Relaxed structures: F-43m AlSb(110) on F-43m ZrCoBi(110)

3 cells of AlSb(110) on 3 of ZrCoBi(110), with [1-1-2] along [1-1-2]; the film is strained by +0.0% and +0.0% in the plane and +0.0% along its normal. The learned potential PET-MAD placed the film on the substrate, for up to three pairs of terminations. DFT then relaxed up to 6 Å on each side of the interface, with the rest of the substrate held and the rest of the film rigid, and the same atoms of each slab alone.

The interface (33 Al, 33 Bi, 33 Co, 33 Sb and 33 Zr atoms), relaxed in r2SCAN+rVV10:
165
Lattice="4.361 6.1675 0 -8.7221 6.1675 0 0 0 60.48" pbc="T T F"
Bi -0.003 3.041 7.108
Bi -4.364 9.208 7.108
Bi -0.003 9.208 7.108
Co -2.184 4.608 7.546
Co 2.177 4.608 7.546
Zr -4.364 6.137 7.481
Zr -0.003 6.137 7.481
Co -2.184 10.776 7.546
Zr -4.364 12.304 7.481
Zr -2.181 3.105 9.437
Zr 2.18 3.105 9.437
Zr -2.181 9.273 9.437
Co -0.003 1.503 9.483
Co -4.364 7.671 9.483
Co -0.003 7.671 9.483
Bi -6.544 6.199 9.582
Bi -2.183 6.199 9.582
Bi 2.178 6.199 9.582
Bi -0.001 3.071 11.665
Co -2.182 4.622 11.711
Co 2.179 4.622 11.711
Zr -4.361 6.151 11.715
Zr 0 6.151 11.715
Bi -4.362 9.239 11.665
Bi -0.001 9.239 11.665
Co -2.182 10.79 11.711
Zr -4.361 12.318 11.715
Co 0 1.542 13.859
Zr -2.18 3.084 13.859
Zr 2.181 3.084 13.859
Bi -6.542 6.168 13.859
Bi -2.181 6.168 13.859
Bi 2.18 6.168 13.859
Co -4.361 7.709 13.859
Co 0 7.709 13.859
Zr -2.18 9.251 13.859
Zr 0 0 16.04
Bi -4.361 3.084 16.04
Bi 0 3.084 16.04
Co -6.542 4.626 16.04
Co -2.18 4.626 16.04
Co 2.18 4.626 16.04
Zr -4.361 6.168 16.04
Zr 0 6.168 16.04
Bi -4.361 9.251 16.04
Co 0 1.542 18.22
Zr -2.18 3.084 18.22
Zr 2.181 3.084 18.22
Bi -6.542 6.168 18.22
Bi -2.181 6.168 18.22
Bi 2.18 6.168 18.22
Co -4.361 7.709 18.22
Co 0 7.709 18.22
Zr -2.18 9.251 18.22
Zr 0 0 20.401
Bi -4.361 3.084 20.401
Bi 0 3.084 20.401
Co -6.542 4.626 20.401
Co -2.18 4.626 20.401
Co 2.18 4.626 20.401
Zr -4.361 6.168 20.401
Zr 0 6.168 20.401
Bi -4.361 9.251 20.401
Co 0 1.542 22.581
Zr -2.18 3.084 22.581
Zr 2.181 3.084 22.581
Bi -6.542 6.168 22.581
Bi -2.181 6.168 22.581
Bi 2.18 6.168 22.581
Co -4.361 7.709 22.581
Co 0 7.709 22.581
Zr -2.18 9.251 22.581
Co -2.178 4.623 24.738
Zr 0.011 6.172 24.743
Bi 0.011 3.073 24.758
Co -6.545 4.639 24.771
Co 2.178 4.625 24.753
Zr -4.366 6.17 24.759
Bi -4.353 9.251 24.76
Bi -0.032 9.258 24.761
Zr -4.359 12.322 24.756
Co -0.007 1.471 26.919
Zr -2.207 3.083 26.87
Bi -2.142 6.206 26.886
Bi 2.164 6.169 26.929
Zr -6.513 9.257 26.939
Bi -6.53 6.185 26.961
Co -4.343 7.72 26.953
Co 0.011 7.755 26.979
Zr -2.223 9.292 27.011
Bi -0.1 3.053 28.982
Co -2.156 4.755 29.036
Bi -4.298 3.236 29.1
Co -6.578 4.674 29.141
Co 2.146 4.67 29.069
Zr 4.31 6.127 29.117
Zr 0.016 6.182 29.124
Zr -4.244 6.259 29.084
Bi -4.463 9.206 29.283
Al -1.619 5.285 31.245
Sb -6.281 6.293 31.22
Al -2.518 9.783 31.308
Al 0.541 2.026 31.547
Sb 1.254 4.614 31.497
Sb -0.611 7.935 31.632
Al -4.891 6.759 33.517
Sb -4.07 9.333 33.476
Sb -1.04 1.276 33.58
Al -3.359 2.569 33.614
Sb -2.744 5.166 33.623
Al 2.637 4.889 33.681
Sb 1.057 4.283 35.738
Al -1.18 5.736 35.733
Sb -6.272 6.26 35.739
Al -2.646 9.844 35.697
Al 0.341 1.718 35.787
Sb -0.469 8.297 35.774
Sb -1.163 1.144 37.918
Al -3.343 2.686 37.918
Al 2.471 4.742 37.918
Sb -2.616 5.256 37.918
Al -4.797 6.798 37.918
Sb -4.07 9.367 37.918
Al 0.291 1.658 40.098
Sb 1.018 4.228 40.098
Al -1.163 5.77 40.098
Sb -6.251 6.284 40.098
Sb -0.436 8.339 40.098
Al -2.616 9.881 40.098
Sb -1.163 1.144 42.279
Al -3.343 2.686 42.279
Al 2.471 4.742 42.279
Sb -2.616 5.256 42.279
Al -4.797 6.798 42.279
Sb -4.07 9.367 42.279
Al 0.291 1.658 44.459
Sb 1.018 4.228 44.459
Al -1.163 5.77 44.459
Sb -6.251 6.284 44.459
Sb -0.436 8.339 44.459
Al -2.616 9.881 44.459
Sb -1.163 1.144 46.64
Al -3.343 2.686 46.64
Al 2.471 4.742 46.64
Sb -2.616 5.256 46.64
Al -4.797 6.798 46.64
Sb -4.07 9.367 46.64
Al 0.31 1.661 48.798
Sb 1.046 4.234 48.842
Al -1.144 5.773 48.798
Sb -6.223 6.29 48.842
Sb -0.408 8.345 48.842
Al -2.598 9.885 48.798
Sb -1.178 1.131 50.96
Sb -2.632 5.243 50.96
Sb -4.085 9.355 50.96
Al -3.365 2.672 51.093
Al 2.449 4.728 51.093
Al -4.819 6.783 51.093
Al 0.747 1.811 52.622
Al -0.707 5.923 52.622
Al -2.16 10.034 52.622
Sb 1.204 4.285 53.419
Sb -6.064 6.34 53.419
Sb -0.249 8.396 53.419

The strained slab of F-43m AlSb(110) alone (33 Al and 33 Sb atoms), relaxed in r2SCAN+rVV10:
66
Lattice="4.361 6.1675 0 -8.7221 6.1675 0 0 0 35.84" pbc="T T F"
Sb 1.201 4.305 6.782
Sb -6.068 6.36 6.781
Sb -0.254 8.415 6.781
Al 0.742 1.83 7.577
Al -0.71 5.942 7.578
Al -2.166 10.053 7.576
Al -3.372 2.69 9.107
Al 2.443 4.745 9.108
Al -4.826 6.801 9.108
Sb -1.184 1.148 9.241
Sb -2.637 5.261 9.239
Sb -4.091 9.373 9.239
Al 0.306 1.68 11.402
Sb 1.038 4.251 11.359
Al -1.149 5.791 11.401
Sb -6.23 6.306 11.359
Sb -0.415 8.363 11.359
Al -2.603 9.902 11.401
Sb -1.168 1.162 13.558
Al -3.349 2.704 13.558
Al 2.466 4.76 13.558
Sb -2.622 5.274 13.558
Al -4.803 6.816 13.558
Sb -4.076 9.385 13.558
Al 0.285 1.676 15.739
Sb 1.012 4.246 15.739
Al -1.168 5.788 15.739
Sb -6.256 6.301 15.739
Sb -0.442 8.357 15.739
Al -2.622 9.899 15.739
Sb -1.168 1.162 17.919
Al -3.349 2.704 17.919
Al 2.466 4.76 17.919
Sb -2.622 5.274 17.919
Al -4.803 6.816 17.919
Sb -4.076 9.385 17.919
Al 0.285 1.676 20.1
Sb 1.012 4.246 20.1
Al -1.168 5.788 20.1
Sb -6.256 6.301 20.1
Sb -0.442 8.357 20.1
Al -2.622 9.899 20.1
Sb -1.168 1.162 22.28
Al -3.349 2.704 22.28
Al 2.466 4.76 22.28
Sb -2.622 5.274 22.28
Al -4.803 6.816 22.28
Sb -4.076 9.385 22.28
Al 0.304 1.679 24.438
Al -1.15 5.791 24.438
Al -2.603 9.902 24.438
Sb 1.04 4.252 24.482
Sb -6.229 6.308 24.482
Sb -0.414 8.363 24.482
Sb -1.184 1.149 26.6
Sb -2.637 5.261 26.6
Sb -4.091 9.373 26.6
Al -3.371 2.69 26.733
Al 2.444 4.745 26.733
Al -4.825 6.801 26.733
Al 0.741 1.829 28.262
Al -0.712 5.941 28.262
Al -2.166 10.052 28.262
Sb 1.199 4.302 29.059
Sb -6.07 6.358 29.059
Sb -0.255 8.414 29.059
